Relaxed structures from a DFT study of rutile TiO2 with 1 Ge for Ti in 8 formula units; (110) film at 0% biaxial strain

They can include metastable forms, forms that only their symmetry keeps from distorting, and reference structures, such as a clean host or a free molecule. Many lattices were held, and may come from another functional. Learned potentials proposed many of the starting structures, and made any amorphous part.

A crystal, started in the rutile structure (GeTi7O16), loosely relaxed in PBEsol while clamped as a (110) film:
{"group": "Imm2", "cell": {"a": 6.455, "b": 11.745, "c": 6.475}, "sites": [["Ge", "2a", 0, 0, 0.499], ["O", "4c", 0.1967, 0, 0.9978], ["O", "4c", 0.1983, 0.5, 0.9991], ["O", "4d", 0, 0.1207, 0.3049], ["O", "4d", 0, 0.121, 0.6914], ["O", "4d", 0, 0.3732, 0.3037], ["O", "4d", 0, 0.375, 0.694], ["O", "8e", 0.1952, 0.2498, 0.9985], ["Ti", "2b", 0, 0.5, 0.4886], ["Ti", "4d", 0, 0.1242, 0.0082], ["Ti", "4d", 0, 0.2503, 0.512], ["Ti", "4d", 0, 0.3747, 0.0007]]}

A crystal, started in the rutile structure (GeTi7O16), relaxed in PBEsol while clamped as a (110) film:
{"group": "C2/m", "cell": {"a": 13.411, "b": 6.455, "c": 6.487, "beta": 118.86}, "sites": [["Ge", "2b", 0, 0.5, 0], ["O", "4g", 0, 0.1983, 0], ["O", "4h", 0, 0.3034, 0.5], ["O", "4i", 0.1205, 0.5, 0.3137], ["O", "4i", 0.1211, 0.5, 0.9284], ["O", "4i", 0.1247, 0, 0.4279], ["O", "4i", 0.1267, 0, 0.8197], ["O", "8j", 0.2498, 0.3048, 0.749], ["Ti", "2c", 0, 0, 0.5], ["Ti", "4i", 0.1242, 0.5, 0.6381], ["Ti", "4i", 0.1252, 0, 0.1123], ["Ti", "4i", 0.2498, 0, 0.7301]]}

A crystal, started in the rutile structure (GeTi7O16), relaxed in r2SCAN+rVV10 while clamped as a (110) film:
{"group": "C2/m", "cell": {"a": 13.431, "b": 6.444, "c": 6.465, "beta": 118.72}, "sites": [["Ge", "2b", 0, 0.5, 0], ["O", "4g", 0, 0.1993, 0], ["O", "4h", 0, 0.3032, 0.5], ["O", "4i", 0.1203, 0.5, 0.3135], ["O", "4i", 0.1206, 0.5, 0.9278], ["O", "4i", 0.1253, 0, 0.4286], ["O", "4i", 0.1265, 0, 0.8203], ["O", "8j", 0.2497, 0.3047, 0.7493], ["Ti", "2c", 0, 0, 0.5], ["Ti", "4i", 0.1242, 0.5, 0.6348], ["Ti", "4i", 0.125, 0, 0.1152], ["Ti", "4i", 0.2497, 0.5, 0.265]]}

A crystal, started in the rutile structure (GeTi7O16), relaxed in LDA while clamped as a (110) film:
{"group": "C2/m", "cell": {"a": 13.308, "b": 6.404, "c": 6.416, "beta": 118.79}, "sites": [["Ge", "2b", 0, 0.5, 0], ["O", "4g", 0, 0.1991, 0], ["O", "4h", 0, 0.3029, 0.5], ["O", "4i", 0.1205, 0.5, 0.3147], ["O", "4i", 0.1212, 0.5, 0.9279], ["O", "4i", 0.125, 0, 0.428], ["O", "4i", 0.1268, 0, 0.8206], ["O", "8j", 0.2499, 0.3044, 0.749], ["Ti", "2c", 0, 0, 0.5], ["Ti", "4i", 0.1243, 0.5, 0.6328], ["Ti", "4i", 0.1251, 0, 0.117], ["Ti", "4i", 0.2499, 0, 0.7368]]}
